Relaxed structures from a DFT study of Se on Si's site at the single Shockley stacking fault (3,1) on (0001) in SiC (P63mc); 4H polytype

They can include metastable forms, forms that only their symmetry keeps from distorting, and reference structures, such as a clean host or a free molecule. Many lattices were held, and may come from another functional. Learned potentials proposed many of the starting structures, and made any amorphous part.

A periodic cell with the fault and a point defect at one site (144 C, 1 Se and 143 Si atoms), relaxed in r2SCAN:
288
Lattice="9.2277 -5.3276 0 0 10.6552 0 -1.538 -0.8879 30.2142" pbc="T T T"
Si 7.689 -2.666 0.003
Si 3.075 -0.001 0.002
Si 6.15 -0.001 0.004
Si 1.537 2.662 0.002
Si 4.613 2.662 0.003
Si 7.69 2.662 0.004
Si -0.001 5.325 0.004
Si 3.075 5.325 0.004
Si 6.152 5.326 0.004
Si 1.537 7.99 0.003
Si 4.612 7.99 0.004
Si -0.001 10.654 0.002
C 4.612 -2.665 1.897
C 7.688 -2.666 1.896
C -0.001 -0.002 1.896
C 3.075 -0.002 1.895
C 6.15 -0.001 1.897
C 1.537 2.662 1.895
C 4.612 2.662 1.896
C 7.689 2.662 1.897
C -0.001 5.326 1.897
C 3.074 5.326 1.897
C 6.151 5.326 1.897
C 1.537 7.99 1.896
Si 7.688 -4.441 2.515
Si 3.074 -1.777 2.514
Si 6.15 -1.778 2.514
Si 1.536 0.886 2.514
Si 4.612 0.886 2.514
Si 7.688 0.886 2.515
Si -0.002 3.55 2.514
Si 3.074 3.55 2.514
Si 6.15 3.55 2.515
Si 1.536 6.214 2.514
Si 4.612 6.214 2.515
Si -0.001 8.878 2.515
C 7.687 -4.442 4.401
C 3.073 -1.778 4.401
C 6.149 -1.778 4.401
C 1.535 0.886 4.401
C 4.611 0.886 4.401
C 7.687 0.886 4.401
C -0.003 3.549 4.401
C 3.073 3.549 4.401
C 6.149 3.549 4.401
C 1.535 6.213 4.401
C 4.611 6.213 4.401
C -0.003 8.877 4.401
Si 6.148 -3.554 5.027
Si 1.535 -0.89 5.027
Si 4.611 -0.89 5.027
Si 7.687 -0.89 5.027
Si -0.003 1.773 5.027
Si 3.073 1.773 5.027
Si 6.149 1.773 5.027
Si 1.535 4.437 5.027
Si 4.61 4.437 5.027
Si 7.686 4.437 5.027
Si -0.003 7.101 5.027
Si 3.073 7.101 5.027
C 6.148 -3.554 6.92
C 1.534 -0.89 6.92
C 4.61 -0.89 6.919
C 7.686 -0.89 6.919
C -0.004 1.774 6.92
C 3.072 1.774 6.92
C 6.148 1.773 6.919
C 1.534 4.437 6.919
C 4.61 4.437 6.919
C 7.686 4.437 6.92
C -0.004 7.101 6.92
C 3.072 7.101 6.919
Si 7.686 -4.442 7.538
Si 3.073 -1.778 7.538
Si 6.148 -1.778 7.538
Si 1.535 0.886 7.538
Si 4.611 0.885 7.538
Si 7.685 0.885 7.538
Si -0.004 3.55 7.538
Si 6.147 3.549 7.538
Si 3.072 3.55 7.538
Si 1.535 6.213 7.538
Si 4.609 6.213 7.538
Si -0.004 8.877 7.538
C 7.686 -4.441 9.425
C 3.074 -1.779 9.425
C 6.149 -1.777 9.425
C 1.536 0.886 9.425
C 4.612 0.885 9.425
C 7.686 0.886 9.425
C 6.147 3.549 9.426
C -0.003 3.552 9.426
C 3.072 3.551 9.425
C 1.536 6.213 9.425
C 4.61 6.213 9.425
C -0.003 8.877 9.425
Si -0.003 -0.002 10.049
Si 4.614 -2.668 10.051
Si 7.686 -2.664 10.05
Si 3.075 -0.002 10.05
Si 6.149 -0.002 10.055
Si 1.535 2.664 10.05
Si 4.608 2.66 10.051
Si 7.686 2.661 10.051
Si -0.003 5.329 10.051
Si 3.073 5.326 10.055
Si 6.147 5.325 10.05
Si 1.536 7.988 10.05
C 4.62 -2.669 11.943
C 7.689 -2.662 11.943
C -0.002 -0.001 11.942
C 3.077 -0.003 11.943
C 1.536 2.666 11.943
C 4.605 2.658 11.943
C 7.685 2.661 11.943
C -0.002 5.335 11.943
C 6.147 5.324 11.943
C 1.54 7.989 11.943
C 6.15 -0.001 11.952
C 3.074 5.326 11.952
Si 7.685 -4.439 12.554
Si 3.084 -1.783 12.555
Si 6.152 -1.777 12.572
Si 1.54 0.889 12.554
Si 4.611 0.885 12.572
Si 7.688 0.889 12.572
Si 3.072 3.55 12.572
Si 6.14 3.545 12.555
Si -0.002 3.562 12.555
Si 1.537 6.216 12.572
Si 4.614 6.213 12.572
Si -0.001 8.874 12.554
C 7.685 -4.439 14.442
C 3.092 -1.786 14.436
C 1.541 0.889 14.442
C 6.135 3.541 14.437
C 0 3.569 14.436
C -0.001 8.874 14.442
C 6.155 -1.778 14.465
C 4.611 0.885 14.465
C 7.689 0.89 14.465
C 3.072 3.55 14.465
C 1.538 6.218 14.465
C 4.615 6.212 14.465
Si 1.554 -0.899 15.019
Si 0 1.794 15.019
Si 7.673 4.429 15.019
Si 6.152 -3.553 15.089
Si 4.616 -0.892 15.088
Si 7.69 -0.886 15.088
Si 3.075 1.775 15.089
Si 6.148 1.774 15.088
Si 1.536 4.442 15.088
Si 4.611 4.436 15.088
Si -0.001 7.103 15.089
Si 3.079 7.102 15.088
C 1.626 -0.941 16.88
C 0 1.877 16.88
C 7.601 4.388 16.88
C 6.156 -3.556 16.984
C 4.618 -0.894 16.981
C 7.692 -0.883 16.982
C 3.071 1.772 16.984
C 6.145 1.774 16.982
C 1.535 4.445 16.982
C 4.609 4.433 16.982
C 0 7.107 16.984
C 3.082 7.101 16.982
Se 0 -0.001 17.542
Si 4.616 -2.667 17.628
Si 7.673 -2.648 17.631
Si 3.099 0.004 17.63
Si 6.152 -0.001 17.624
Si 7.682 2.639 17.631
Si 1.554 2.68 17.631
Si 4.61 2.661 17.629
Si -0.001 5.329 17.628
Si 3.076 5.326 17.624
Si 6.128 5.332 17.631
Si 1.545 7.967 17.631
C 4.617 -2.667 19.518
C 7.699 -2.67 19.519
C 3.067 -0.007 19.519
C 6.152 -0.002 19.513
C 1.529 2.657 19.519
C 4.61 2.66 19.518
C 7.69 2.672 19.519
C 0 5.33 19.518
C 3.076 5.326 19.513
C 6.16 5.321 19.519
C 1.538 8 19.519
C -0.001 -0.002 20.018
Si 6.158 -3.557 20.16
Si 1.543 -0.893 20.238
Si 4.612 -0.889 20.155
Si 7.69 -0.89 20.154
Si 0 1.781 20.238
Si 3.069 1.771 20.16
Si 6.152 1.775 20.155
Si 1.537 4.437 20.155
Si 4.614 4.438 20.155
Si 7.683 4.435 20.238
Si 0 7.109 20.16
Si 3.075 7.103 20.154
C 4.622 -0.892 22.046
C 7.686 -0.881 22.045
C 6.145 1.768 22.045
C 1.54 4.446 22.046
C 4.605 4.435 22.045
C 3.081 7.095 22.045
C 6.158 -3.558 22.053
C 1.593 -0.922 22.114
C -0.001 1.838 22.114
C 3.068 1.77 22.053
C 7.633 4.406 22.115
C -0.001 7.109 22.053
Si -0.001 -0.002 22.596
Si 4.616 -2.668 22.673
Si 7.687 -2.649 22.7
Si 3.091 -0.009 22.7
Si 6.151 -0.002 22.672
Si 1.539 2.679 22.7
Si 4.61 2.66 22.673
Si 7.675 2.652 22.7
Si -0.001 5.33 22.673
Si 3.075 5.326 22.672
Si 6.136 5.319 22.7
Si 1.551 7.979 22.7
C -0.001 -0.002 24.537
C 4.611 -2.665 24.56
C 7.68 -2.66 24.577
C 3.085 0.003 24.577
C 6.151 -0.002 24.561
C 1.547 2.667 24.577
C 4.616 2.663 24.56
C 7.689 2.651 24.578
C -0.001 5.323 24.56
C 3.075 5.325 24.561
C 6.142 5.331 24.577
C 1.537 7.978 24.577
Si 7.695 -4.445 25.184
Si 3.074 -1.777 25.193
Si 6.146 -1.776 25.198
Si 1.531 0.882 25.184
Si 4.617 0.89 25.197
Si 7.69 0.881 25.197
Si -0.001 3.548 25.193
Si 3.081 3.551 25.197
Si 6.152 3.55 25.193
Si 1.536 6.208 25.197
Si 4.609 6.217 25.197
Si -0.001 8.884 25.184
C 7.69 -4.442 27.082
C 3.075 -1.778 27.085
C 6.147 -1.776 27.089
C 1.537 0.886 27.082
C 4.616 0.889 27.089
C 7.69 0.882 27.088
C -0.001 3.55 27.086
C 6.151 3.55 27.086
C 3.079 3.551 27.088
C 1.537 6.21 27.088
C 4.61 6.216 27.088
C -0.001 8.878 27.082
Si 4.611 -2.665 27.708
Si 7.688 -2.667 27.702
Si -0.001 -0.002 27.702
Si 3.075 -0.001 27.702
Si 6.151 -0.002 27.709
Si 1.538 2.661 27.702
Si 4.616 2.663 27.708
Si 7.691 2.662 27.702
Si -0.001 5.323 27.708
Si 3.075 5.326 27.709
Si 6.152 5.327 27.702
Si 1.536 7.989 27.702
C 4.612 -2.665 29.593
C 7.689 -2.666 29.59
C -0.001 -0.002 29.59
C 3.075 -0.001 29.59
C 6.151 -0.002 29.594
C 1.537 2.662 29.59
C 4.614 2.662 29.594
C 7.689 2.662 29.59
C -0.001 5.325 29.593
C 3.075 5.326 29.594
C 6.151 5.326 29.59
C 1.537 7.99 29.59

A periodic cell with the fault and a point defect at one site (144 C, 1 Se and 143 Si atoms), relaxed in r2SCAN:
288
Lattice="9.2277 -5.3276 0 0 10.6552 0 -1.538 -0.8879 30.2142" pbc="T T T"
Si 4.614 -2.664 0.002
Si 7.69 -2.664 0.002
Si 0 0 0.002
Si 3.076 0 0.002
Si 6.152 0 0.003
Si 1.538 2.664 0.002
Si 4.614 2.664 0.002
Si 7.69 2.664 0.002
Si 0 5.328 0.003
Si 3.076 5.328 0.003
Si 6.152 5.328 0.003
Si 1.538 7.992 0.002
C 4.614 -2.663 1.894
C 7.69 -2.663 1.894
C 0 0.001 1.894
C 3.076 0.001 1.894
C 6.152 0.001 1.894
C 1.538 2.664 1.894
C 4.614 2.664 1.894
C 7.69 2.664 1.894
C 0 5.328 1.894
C 3.076 5.328 1.894
C 6.152 5.328 1.894
C 1.538 7.992 1.894
Si 7.69 -4.439 2.517
Si 3.076 -1.775 2.517
Si 6.152 -1.775 2.517
Si 1.538 0.889 2.517
Si 4.614 0.889 2.517
Si 7.69 0.889 2.517
Si 0 3.552 2.517
Si 3.076 3.552 2.517
Si 6.152 3.552 2.517
Si 1.538 6.216 2.517
Si 4.614 6.216 2.517
Si 0 8.88 2.517
C 7.69 -4.439 4.403
C 3.076 -1.775 4.402
C 6.152 -1.775 4.402
C 1.538 0.889 4.402
C 4.614 0.889 4.402
C 7.69 0.889 4.402
C 0 3.552 4.402
C 3.076 3.552 4.402
C 6.152 3.553 4.402
C 1.538 6.216 4.402
C 4.614 6.216 4.402
C 0 8.88 4.403
Si 6.152 -3.551 5.033
Si 1.538 -0.887 5.033
Si 4.614 -0.887 5.033
Si 7.69 -0.887 5.033
Si 0 1.777 5.033
Si 3.076 1.777 5.033
Si 6.152 1.777 5.033
Si 1.538 4.44 5.033
Si 4.614 4.44 5.033
Si 7.69 4.44 5.033
Si 0 7.104 5.033
Si 3.076 7.104 5.033
C 6.152 -3.551 6.924
C 1.538 -0.887 6.924
C 4.614 -0.887 6.924
C 7.69 -0.887 6.924
C 0 1.777 6.924
C 3.076 1.777 6.924
C 6.151 1.777 6.924
C 1.538 4.441 6.924
C 4.614 4.44 6.924
C 7.689 4.44 6.925
C 0 7.104 6.924
C 3.076 7.104 6.924
Si 7.69 -4.439 7.548
Si 3.076 -1.775 7.548
Si 6.152 -1.775 7.547
Si 1.538 0.889 7.548
Si 4.614 0.888 7.548
Si 7.689 0.889 7.548
Si 0 3.553 7.547
Si 3.076 3.553 7.547
Si 6.151 3.552 7.548
Si 1.538 6.216 7.548
Si 4.614 6.216 7.548
Si 0 8.88 7.548
C 7.69 -4.438 9.433
C 3.077 -1.775 9.434
C 6.152 -1.774 9.432
C 1.539 0.89 9.433
C 4.614 0.889 9.433
C 7.69 0.889 9.433
C 0.001 3.554 9.432
C 3.076 3.554 9.432
C 6.152 3.553 9.434
C 1.539 6.217 9.433
C 4.615 6.216 9.433
C 0 8.881 9.433
Si 4.616 -2.663 10.063
Si 7.691 -2.661 10.063
Si 0.001 0.002 10.063
Si 3.077 0.002 10.064
Si 6.152 0.001 10.065
Si 1.539 2.667 10.063
Si 4.613 2.664 10.063
Si 7.69 2.665 10.063
Si 0.001 5.331 10.064
Si 3.077 5.329 10.065
Si 6.153 5.329 10.065
Si 1.539 7.993 10.063
C 4.619 -2.664 11.954
C 7.692 -2.658 11.954
C 0.001 0.004 11.955
C 3.076 0.001 11.957
C 6.152 0.002 11.958
C 1.539 2.669 11.954
C 4.611 2.663 11.955
C 7.691 2.666 11.956
C 0.001 5.334 11.954
C 3.078 5.329 11.958
C 6.154 5.329 11.957
C 1.54 7.994 11.956
Si 7.693 -4.431 12.578
Si 3.083 -1.778 12.573
Si 6.155 -1.774 12.583
Si 1.538 0.896 12.578
Si 4.614 0.888 12.583
Si 7.691 0.89 12.581
Si 6.148 3.549 12.573
Si 0.002 3.559 12.58
Si 3.075 3.553 12.583
Si 1.54 6.217 12.582
Si 4.617 6.216 12.583
Si 0.001 8.882 12.575
C 7.693 -4.43 14.463
C 3.088 -1.784 14.459
C 6.156 -1.775 14.472
C 1.538 0.898 14.463
C 4.613 0.887 14.471
C 7.689 0.891 14.468
C 6.143 3.544 14.459
C 0.002 3.56 14.457
C 3.076 3.553 14.472
C 1.542 6.218 14.468
C 4.618 6.215 14.471
C 0.002 8.885 14.471
Si 1.557 -0.876 15.042
Si 7.675 4.452 15.042
Si 6.156 -3.551 15.099
Si 4.619 -0.889 15.096
Si 7.696 -0.887 15.099
Si 0.002 1.785 15.12
Si 3.075 1.776 15.099
Si 6.151 1.771 15.098
Si 1.535 4.441 15.099
Si 4.612 4.439 15.096
Si 0.002 7.098 15.092
Si 3.08 7.099 15.098
C 1.692 -0.943 16.908
C 7.539 4.385 16.908
C 6.153 -3.544 16.99
C 4.625 -0.894 16.988
C 7.683 -0.882 16.988
C 3.077 1.784 16.99
C 6.14 1.76 16.989
C 0.001 1.857 16.957
C 1.548 4.446 16.989
C 4.605 4.433 16.988
C 0.001 7.087 16.973
C 3.091 7.087 16.989
Si 4.616 -2.665 17.619
Si 7.713 -2.67 17.604
Si 3.12 0.025 17.617
Si 6.156 -0.007 17.616
Si 7.688 2.63 17.623
Si 1.517 2.657 17.604
Si 4.614 2.662 17.619
Si 0.001 5.316 17.606
Si 3.074 5.321 17.616
Si 6.11 5.353 17.617
Si 1.542 7.957 17.624
Se 0.001 -0.537 17.787
C 4.616 -2.665 19.517
C 7.688 -2.661 19.51
C 3.075 0 19.515
C 6.15 -0.002 19.514
C 1.541 2.667 19.51
C 4.613 2.662 19.517
C 7.679 2.659 19.52
C 0.001 5.328 19.508
C 3.079 5.326 19.514
C 6.154 5.328 19.515
C 1.55 7.987 19.52
C 0.001 0.002 19.652
Si 6.156 -3.548 20.145
Si 4.619 -0.891 20.145
Si 7.69 -0.886 20.139
Si 0 1.819 20.148
Si 3.072 1.779 20.145
Si 6.144 1.768 20.149
Si 1.539 4.441 20.139
Si 4.61 4.437 20.145
Si 0 7.102 20.142
Si 3.085 7.096 20.149
Si 1.576 -0.912 20.194
Si 7.653 4.415 20.194
C 6.152 -3.554 22.041
C 4.614 -0.89 22.041
C 7.69 -0.888 22.037
C 0 1.779 22.044
C 3.075 1.774 22.041
C 6.149 1.772 22.043
C 1.538 4.439 22.037
C 4.613 4.438 22.041
C 0 7.104 22.04
C 3.078 7.1 22.043
C 1.546 -0.892 22.066
C 7.681 4.435 22.066
Si 4.614 -2.666 22.666
Si 7.688 -2.662 22.666
Si 0 0.003 22.673
Si 3.084 0.002 22.675
Si 6.152 -0.003 22.665
Si 1.539 2.666 22.666
Si 4.613 2.662 22.666
Si 7.687 2.654 22.674
Si 0 5.325 22.662
Si 3.075 5.325 22.665
Si 6.143 5.33 22.675
Si 1.54 7.982 22.674
C 4.613 -2.665 24.553
C 7.689 -2.664 24.553
C 0 0 24.556
C 3.078 0 24.558
C 6.152 -0.002 24.553
C 1.538 2.663 24.553
C 4.613 2.663 24.553
C 7.689 2.66 24.557
C 0 5.326 24.551
C 3.075 5.326 24.553
C 6.149 5.328 24.558
C 1.538 7.988 24.557
Si 7.688 -4.439 25.186
Si 3.077 -1.777 25.185
Si 6.151 -1.777 25.184
Si 1.539 0.889 25.186
Si 4.616 0.888 25.186
Si 7.69 0.885 25.185
Si 0 3.551 25.183
Si 3.076 3.551 25.184
Si 6.151 3.551 25.185
Si 1.537 6.212 25.185
Si 4.611 6.215 25.186
Si 0 8.878 25.186
C 7.69 -4.44 27.077
C 3.076 -1.776 27.077
C 6.152 -1.776 27.077
C 1.538 0.888 27.077
C 4.615 0.888 27.078
C 7.69 0.887 27.077
C 0 3.551 27.076
C 3.076 3.551 27.077
C 6.152 3.551 27.077
C 1.538 6.214 27.077
C 4.613 6.216 27.078
C 0 8.879 27.077
Si 4.614 -2.664 27.701
Si 7.69 -2.664 27.7
Si 0 0 27.7
Si 3.076 0 27.7
Si 6.152 -0.001 27.701
Si 1.538 2.664 27.7
Si 4.614 2.664 27.701
Si 7.69 2.663 27.7
Si 0 5.327 27.701
Si 3.076 5.327 27.701
Si 6.151 5.328 27.7
Si 1.538 7.991 27.7
C 4.614 -2.664 29.586
C 7.69 -2.664 29.586
C 0 0 29.586
C 3.076 0 29.586
C 6.152 0 29.586
C 1.538 2.664 29.586
C 4.614 2.664 29.586
C 7.69 2.664 29.586
C 0 5.328 29.586
C 3.076 5.328 29.586
C 6.152 5.328 29.586
C 1.538 7.991 29.586

A periodic cell with the fault and a point defect at one site (144 C, 1 Se and 143 Si atoms), relaxed in r2SCAN:
288
Lattice="9.2277 -5.3276 0 0 10.6552 0 -1.538 -0.8879 30.2142" pbc="T T T"
Si 4.614 -2.663 -0.001
Si 7.691 -2.663 -0.001
Si 0.001 0.001 -0.001
Si 3.077 0.001 -0.001
Si 6.153 0.001 -0.001
Si 1.539 2.664 -0.001
Si 4.615 2.664 -0.001
Si 7.691 2.665 -0.001
Si 0.001 5.328 -0.001
Si 3.077 5.328 -0.001
Si 6.153 5.328 -0.001
Si 1.539 7.992 -0.001
C 4.614 -2.661 1.89
C 7.69 -2.662 1.891
C 0.001 0.003 1.892
C 3.077 0.003 1.891
C 6.153 0.003 1.891
C 1.539 2.666 1.891
C 4.615 2.666 1.891
C 7.692 2.667 1.89
C 0.001 5.33 1.891
C 3.077 5.33 1.891
C 6.153 5.33 1.891
C 1.539 7.994 1.891
Si 7.69 -4.437 2.515
Si 3.076 -1.773 2.516
Si 6.152 -1.773 2.513
Si 1.539 0.891 2.515
Si 4.615 0.891 2.515
Si 7.691 0.892 2.513
Si 0 3.554 2.515
Si 3.077 3.554 2.515
Si 6.154 3.554 2.513
Si 1.539 6.219 2.514
Si 4.615 6.22 2.513
Si 0.001 8.883 2.516
C 7.69 -4.435 4.401
C 3.075 -1.771 4.403
C 6.15 -1.772 4.398
C 1.538 0.893 4.4
C 4.613 0.892 4.401
C 7.689 0.895 4.397
C -0.001 3.556 4.4
C 3.077 3.556 4.4
C 6.154 3.556 4.398
C 1.538 6.221 4.399
C 4.614 6.222 4.398
C 0.001 8.884 4.403
Si 6.152 -3.546 5.031
Si 1.538 -0.881 5.036
Si 4.613 -0.883 5.032
Si 7.686 -0.881 5.025
Si 0.001 1.78 5.032
Si 3.075 1.78 5.032
Si 6.151 1.782 5.031
Si 1.538 4.446 5.029
Si 4.618 4.447 5.026
Si 7.69 4.444 5.032
Si 0 7.108 5.031
Si 3.076 7.108 5.031
C 6.153 -3.544 6.924
C 1.537 -0.878 6.932
C 4.61 -0.882 6.925
C 7.68 -0.875 6.911
C 0 1.782 6.925
C 3.074 1.782 6.925
C 6.149 1.784 6.924
C 1.537 4.446 6.918
C 7.691 4.445 6.925
C 4.621 4.452 6.911
C -0.001 7.108 6.924
C 3.075 7.108 6.924
Si 7.69 -4.433 7.547
Si 3.074 -1.773 7.547
Si 6.151 -1.767 7.547
Si 4.612 0.895 7.546
Si 7.686 0.896 7.547
Si -0.013 3.565 7.532
Si 3.087 3.566 7.532
Si 6.151 3.56 7.547
Si 4.615 6.223 7.547
Si 0 8.882 7.547
Si 1.537 0.901 7.562
Si 1.537 6.218 7.55
C 7.689 -4.434 9.438
C 3.074 -1.775 9.436
C 6.15 -1.766 9.436
C 4.613 0.894 9.438
C 7.685 0.9 9.433
C -0.029 3.574 9.396
C 3.103 3.574 9.396
C 6.152 3.561 9.436
C 1.537 6.218 9.439
C 4.617 6.228 9.433
C 0 8.881 9.436
C 1.537 0.918 9.474
Si -0.004 0.001 10.045
Si 3.079 0.001 10.045
Si 1.537 2.767 10.042
Si 4.619 -2.657 10.066
Si 7.694 -2.653 10.056
Si 6.153 0.008 10.064
Si 4.608 2.675 10.056
Si 7.684 2.67 10.067
Si -0.004 5.334 10.072
Si 3.079 5.334 10.072
Si 6.149 5.336 10.064
Si 1.537 7.991 10.065
C 1.537 3.107 11.793
C 4.64 -2.658 11.964
C 7.701 -2.653 11.956
C -0.083 -0.094 11.954
C 3.159 -0.095 11.953
C 6.148 0.008 11.962
C 4.601 2.675 11.956
C 7.663 2.67 11.964
C 6.155 5.335 11.962
C -0.047 5.4 11.967
C 3.122 5.4 11.967
C 1.537 7.991 11.965
Si 7.668 -4.422 12.593
Si 3.092 -1.835 12.603
Si 6.16 -1.766 12.584
Se 1.538 0.836 12.622
Si 4.636 0.906 12.592
Si 7.665 0.915 12.592
Si -0.004 3.628 12.555
Si 3.079 3.628 12.555
Si 6.143 3.562 12.584
Si 1.537 6.214 12.579
Si 4.639 6.242 12.592
Si -0.017 8.821 12.603
C 7.692 -4.447 14.478
C 3.081 -1.801 14.489
C 6.154 -1.782 14.477
C 4.612 0.881 14.478
C 7.682 0.881 14.484
C 0.004 3.543 14.464
C 3.073 3.542 14.464
C 6.15 3.546 14.477
C 1.538 6.204 14.477
C 4.622 6.208 14.484
C -0.005 8.855 14.489
C 1.538 0.818 14.611
Si 6.151 -3.556 15.109
Si 1.538 -0.958 15.146
Si 4.617 -0.901 15.106
Si 7.692 -0.897 15.101
Si -0.021 1.78 15.119
Si 3.098 1.78 15.119
Si 6.153 1.771 15.109
Si 1.538 4.428 15.098
Si 4.613 4.431 15.101
Si 7.688 4.427 15.106
Si -0.003 7.08 15.111
Si 3.08 7.08 15.111
C 6.154 -3.561 16.996
C 1.538 -0.92 17.02
C 4.614 -0.899 16.994
C 7.69 -0.9 16.992
C 0.001 1.765 16.999
C 3.076 1.765 17
C 6.15 1.767 16.996
C 1.538 4.428 16.992
C 4.614 4.428 16.993
C 7.69 4.429 16.994
C 0 7.087 16.999
C 3.076 7.087 16.999
Si 4.613 -2.676 17.626
Si 7.687 -2.672 17.63
Si 0 -0.016 17.629
Si 3.076 -0.016 17.629
Si 6.153 -0.011 17.624
Si 1.538 2.657 17.627
Si 4.616 2.656 17.63
Si 7.69 2.652 17.626
Si 0 5.313 17.626
Si 3.076 5.313 17.627
Si 6.151 5.317 17.624
Si 1.538 7.965 17.642
C 4.613 -2.674 19.518
C 7.69 -2.674 19.52
C 0 -0.01 19.519
C 3.076 -0.01 19.52
C 6.152 -0.01 19.517
C 1.538 2.654 19.518
C 4.614 2.654 19.52
C 7.69 2.654 19.518
C 0 5.316 19.519
C 3.076 5.316 19.519
C 6.152 5.318 19.517
C 1.538 7.975 19.528
Si 6.151 -3.562 20.148
Si 1.538 -0.9 20.149
Si 4.614 -0.898 20.148
Si 7.69 -0.898 20.148
Si 0 1.766 20.149
Si 3.076 1.766 20.149
Si 6.152 1.766 20.148
Si 1.538 4.43 20.149
Si 4.614 4.43 20.149
Si 7.689 4.43 20.148
Si -0.001 7.091 20.151
Si 3.077 7.091 20.151
C 6.151 -3.56 22.04
C 1.537 -0.896 22.04
C 4.613 -0.896 22.04
C 7.689 -0.896 22.04
C -0.001 1.768 22.04
C 3.075 1.768 22.04
C 6.151 1.767 22.04
C 1.537 4.431 22.041
C 4.614 4.431 22.04
C 7.689 4.431 22.04
C -0.002 7.094 22.042
C 3.076 7.095 22.042
Si 4.614 -2.672 22.665
Si 7.689 -2.672 22.664
Si -0.001 -0.008 22.664
Si 3.075 -0.008 22.664
Si 6.151 -0.008 22.664
Si 1.537 2.656 22.665
Si 4.613 2.656 22.664
Si 7.689 2.656 22.665
Si -0.001 5.319 22.665
Si 3.076 5.319 22.665
Si 6.151 5.32 22.664
Si 1.537 7.983 22.665
C 7.689 -2.669 24.55
C -0.001 -0.005 24.55
C 3.075 -0.005 24.55
C 6.151 -0.005 24.55
C 1.537 2.659 24.55
C 4.613 2.659 24.55
C 6.151 5.323 24.55
C 4.613 -2.669 24.55
C 7.689 2.659 24.55
C -0.001 5.322 24.55
C 3.075 5.322 24.55
C 1.537 7.986 24.55
Si 7.689 -4.444 25.181
Si 3.075 -1.781 25.181
Si 6.151 -1.781 25.181
Si 1.537 0.883 25.181
Si 4.613 0.883 25.181
Si 7.689 0.883 25.181
Si -0.001 3.547 25.181
Si 3.075 3.547 25.181
Si 6.151 3.547 25.181
Si 1.537 6.211 25.181
Si 4.613 6.211 25.181
Si -0.001 8.875 25.181
C 7.69 -4.442 27.073
C 3.076 -1.778 27.073
C 6.152 -1.778 27.073
C 1.538 0.886 27.073
C 4.614 0.886 27.073
C 7.69 0.886 27.073
C 0 3.549 27.073
C 3.076 3.549 27.073
C 6.152 3.55 27.073
C 1.538 6.213 27.073
C 4.614 6.213 27.073
C 0 8.877 27.073
Si 4.614 -2.666 27.697
Si 7.69 -2.666 27.697
Si 0 -0.002 27.697
Si 3.076 -0.002 27.697
Si 6.152 -0.002 27.697
Si 1.538 2.662 27.697
Si 4.614 2.662 27.697
Si 7.69 2.662 27.696
Si 0 5.326 27.697
Si 3.076 5.326 27.697
Si 6.152 5.326 27.697
Si 1.538 7.99 27.696
C 4.615 -2.664 29.582
C 7.691 -2.664 29.583
C 0.001 0 29.583
C 3.077 0 29.582
C 6.153 0 29.582
C 1.539 2.664 29.583
C 4.615 2.664 29.582
C 7.691 2.664 29.582
C 0.001 5.328 29.583
C 3.077 5.328 29.583
C 6.153 5.328 29.583
C 1.539 7.992 29.582
